Relaxed structures: Fm-3m TiN(100) on Fm-3m PrN(100)

8 cells of TiN(100) on 5 of PrN(100), with [010] along [01-3]; the film is strained by −2.8% and −2.8% in the plane and +1.1% along its normal. The learned potential PET-MAD placed the film on the substrate, for up to three pairs of terminations. DFT then relaxed up to 6 Å on each side of the interface, with the rest of the substrate held and the rest of the film rigid, and the same atoms of each slab alone.

The interface (93 N, 45 Pr and 48 Ti atoms), relaxed in r2SCAN+rVV10:
186
Lattice="3.6786 7.3572 0 -7.3572 3.6786 0 0 0 48" pbc="T T F"
Pr 0.002 0.002 6.741
Pr -3.677 3.68 6.741
Pr 0.002 3.68 6.741
Pr -3.677 7.359 6.741
Pr 0.002 7.359 6.741
N -1.843 1.831 6.849
N -5.522 5.51 6.849
N -1.843 5.51 6.849
N 1.835 5.51 6.849
N -1.843 9.188 6.849
N -0.002 0.002 9.216
N -3.681 3.681 9.216
N -0.002 3.681 9.216
N -3.681 7.36 9.216
N -0.002 7.36 9.216
Pr -1.838 1.839 9.306
Pr -5.516 5.518 9.306
Pr -1.838 5.518 9.306
Pr 1.841 5.518 9.306
Pr -1.838 9.196 9.306
Pr 0 0 11.939
N -1.839 1.839 11.939
Pr -3.679 3.679 11.939
Pr 0 3.679 11.939
N -5.518 5.518 11.939
N -1.839 5.518 11.939
N 1.839 5.518 11.939
Pr -3.679 7.357 11.939
Pr 0 7.357 11.939
N -1.839 9.197 11.939
N 0 0 14.54
Pr -1.839 1.839 14.54
N -3.679 3.679 14.54
N 0 3.679 14.54
Pr -5.518 5.518 14.54
Pr -1.839 5.518 14.54
Pr 1.839 5.518 14.54
N -3.679 7.357 14.54
N 0 7.357 14.54
Pr -1.839 9.197 14.54
Pr 0 0 17.141
N -1.839 1.839 17.141
Pr -3.679 3.679 17.141
Pr 0 3.679 17.141
N -5.518 5.518 17.141
N -1.839 5.518 17.141
N 1.839 5.518 17.141
Pr -3.679 7.357 17.141
Pr 0 7.357 17.141
N -1.839 9.197 17.141
N 0 0 19.742
Pr -1.839 1.839 19.742
N -3.679 3.679 19.742
N 0 3.679 19.742
Pr -5.518 5.518 19.742
Pr -1.839 5.518 19.742
Pr 1.839 5.518 19.742
N -3.679 7.357 19.742
N 0 7.357 19.742
Pr -1.839 9.197 19.742
Pr 0 0 22.344
N -1.839 1.839 22.344
Pr -3.679 3.679 22.344
Pr 0 3.679 22.344
N -5.518 5.518 22.344
N -1.839 5.518 22.344
N 1.839 5.518 22.344
Pr -3.679 7.357 22.344
Pr 0 7.357 22.344
N -1.839 9.197 22.344
Pr -1.839 1.839 24.88
Pr -5.54 5.526 24.944
Pr -1.847 5.495 24.944
Pr 1.848 5.54 24.944
Pr -1.816 9.188 24.944
N -0.025 0.029 25.027
N -3.652 3.649 25.027
N -0.029 3.652 25.026
N 0.03 7.383 25.028
N -3.678 7.357 25.052
N -5.544 5.519 27.403
N -1.838 5.489 27.402
N 1.841 5.545 27.402
N -1.809 9.199 27.401
Pr -7.289 3.664 27.508
Pr -3.743 3.692 27.509
Pr 0.015 3.743 27.509
Pr -0.014 7.29 27.509
Pr -3.679 7.357 27.464
N -1.835 1.837 27.965
Ti -1.831 1.834 29.822
N -0.008 0.884 30.334
N -3.651 2.782 30.336
N -0.879 3.655 30.334
N 0.901 7.369 30.337
N 1.845 4.557 30.464
N -4.552 5.505 30.464
N -1.822 6.466 30.466
N -2.782 9.195 30.466
Ti 0.972 2.704 30.563
Ti -5.508 3.671 30.596
Ti -2.7 4.633 30.565
Ti 0.012 5.512 30.596
Ti 2.722 6.391 30.566
Ti -0.949 8.318 30.568
Ti -3.667 7.351 30.684
Ti -0.037 0.924 32.627
N -1.828 1.833 32.604
Ti -3.619 2.742 32.628
N 0.936 2.737 32.578
Ti -0.919 3.624 32.627
N -5.507 3.672 32.569
N -2.733 4.597 32.578
N 0.012 5.511 32.569
N 2.754 6.426 32.579
N -3.667 7.351 32.632
Ti 0.941 7.399 32.628
N -0.914 8.286 32.58
Ti 1.822 4.585 32.655
Ti -4.582 5.483 32.655
Ti -1.8 6.436 32.656
Ti -2.754 9.219 32.656
Ti 0.934 2.751 34.707
Ti -5.506 3.672 34.691
Ti -2.746 4.595 34.707
Ti 0.012 5.511 34.691
Ti 2.769 6.428 34.708
Ti -3.667 7.35 34.724
Ti -0.911 8.272 34.708
N 0.007 0.913 34.77
Ti -1.828 1.833 34.759
N -3.662 2.752 34.771
N -0.908 3.667 34.77
N 1.848 4.593 34.792
N -4.588 5.509 34.791
N -1.825 6.429 34.792
N 0.932 7.355 34.771
N -2.746 9.193 34.792
Ti 0.011 0.914 36.906
N -1.827 1.832 36.873
Ti -3.667 2.753 36.906
N 0.932 2.752 36.873
N -5.505 3.672 36.873
Ti -0.908 3.673 36.906
N -2.746 4.591 36.873
Ti 1.851 4.592 36.906
Ti -4.587 5.512 36.906
N 0.013 5.511 36.873
Ti -1.828 6.432 36.906
N 2.771 6.431 36.873
N -3.666 7.35 36.873
Ti 0.931 7.351 36.906
N -0.907 8.27 36.873
Ti -2.748 9.191 36.906
N 0.01 0.912 39.023
Ti -1.831 1.831 39.001
N -3.669 2.751 39.023
Ti 0.928 2.751 39.001
Ti -5.51 3.671 39.001
N -0.91 3.671 39.023
Ti -2.751 4.59 39.001
N 1.849 4.59 39.023
N -4.588 5.51 39.023
Ti 0.008 5.51 39.001
N -1.829 6.43 39.023
Ti 2.767 6.43 39.001
Ti -3.67 7.349 39.001
N 0.93 7.349 39.023
Ti -0.912 8.269 39.001
N -2.749 9.189 39.023
Ti 0.011 0.911 41.032
Ti -3.668 2.751 41.032
Ti -0.909 3.67 41.032
Ti 1.85 4.59 41.032
Ti -4.588 5.51 41.032
Ti -1.829 6.429 41.032
Ti 0.93 7.349 41.032
Ti -2.748 9.188 41.032
N -1.828 1.833 41.247
N 0.931 2.753 41.247
N -5.507 3.672 41.247
N -2.748 4.592 41.247
N 0.011 5.512 41.247
N 2.77 6.431 41.247
N -3.667 7.351 41.247
N -0.908 8.271 41.247

The strained slab of Fm-3m TiN(100) alone (48 N and 48 Ti atoms), relaxed in r2SCAN+rVV10:
96
Lattice="3.6786 7.3572 0 -7.3572 3.6786 0 0 0 24" pbc="T T F"
N 0.012 0.914 6.593
N -3.666 2.754 6.593
N -0.907 3.673 6.593
N 1.852 4.593 6.593
N -4.586 5.513 6.593
N -1.827 6.432 6.593
N 0.932 7.352 6.593
N -2.747 9.191 6.593
Ti -1.827 1.834 6.775
Ti 0.932 2.754 6.775
Ti -5.505 3.673 6.775
Ti -2.746 4.593 6.775
Ti 0.012 5.513 6.775
Ti 2.771 6.432 6.775
Ti -3.666 7.352 6.775
Ti -0.907 8.272 6.775
Ti 0.013 0.914 8.847
N -1.827 1.834 8.76
Ti -3.666 2.754 8.847
N 0.932 2.754 8.76
N -5.505 3.674 8.76
Ti -0.907 3.674 8.847
N -2.746 4.593 8.76
Ti 1.852 4.593 8.847
Ti -4.586 5.513 8.847
N 0.012 5.513 8.76
Ti -1.827 6.432 8.847
N 2.771 6.432 8.76
N -3.666 7.352 8.76
Ti 0.932 7.352 8.847
N -0.907 8.272 8.76
Ti -2.746 9.191 8.847
Ti -1.827 1.834 10.892
Ti 0.932 2.754 10.892
Ti -5.505 3.673 10.892
Ti -2.747 4.593 10.892
Ti 0.013 5.513 10.892
Ti 2.771 6.432 10.892
Ti -3.666 7.352 10.892
Ti -0.907 8.272 10.892
N 0.013 0.914 10.971
N -3.666 2.754 10.971
N -0.907 3.674 10.971
N 1.852 4.593 10.971
N -4.586 5.513 10.971
N -1.827 6.433 10.971
N 0.932 7.352 10.971
N -2.746 9.191 10.971
Ti 0.012 0.915 13.087
N -1.826 1.834 13.054
Ti -3.666 2.754 13.087
N 0.933 2.753 13.054
N -5.505 3.673 13.054
Ti -0.907 3.674 13.087
N -2.745 4.593 13.054
Ti 1.852 4.593 13.087
Ti -4.586 5.513 13.087
N 0.013 5.512 13.054
Ti -1.827 6.433 13.087
N 2.772 6.432 13.054
N -3.665 7.352 13.054
Ti 0.932 7.353 13.087
N -0.906 8.271 13.054
Ti -2.747 9.192 13.087
N 0.011 0.913 15.204
Ti -1.83 1.833 15.181
N -3.668 2.752 15.204
Ti 0.929 2.752 15.181
Ti -5.509 3.672 15.181
N -0.909 3.672 15.204
Ti -2.75 4.591 15.181
N 1.85 4.591 15.204
N -4.587 5.511 15.204
Ti 0.009 5.511 15.181
N -1.828 6.431 15.204
Ti 2.768 6.431 15.181
Ti -3.669 7.35 15.181
N 0.931 7.351 15.204
Ti -0.911 8.27 15.181
N -2.748 9.19 15.204
Ti 0.012 0.913 17.212
Ti -3.667 2.752 17.212
Ti -0.908 3.672 17.212
Ti 1.851 4.591 17.212
Ti -4.587 5.511 17.212
Ti -1.828 6.431 17.212
Ti 0.931 7.35 17.212
Ti -2.747 9.19 17.212
N -1.827 1.834 17.428
N 0.932 2.754 17.428
N -5.506 3.674 17.428
N -2.747 4.593 17.428
N 0.012 5.513 17.428
N 2.771 6.433 17.428
N -3.666 7.352 17.428
N -0.907 8.272 17.428
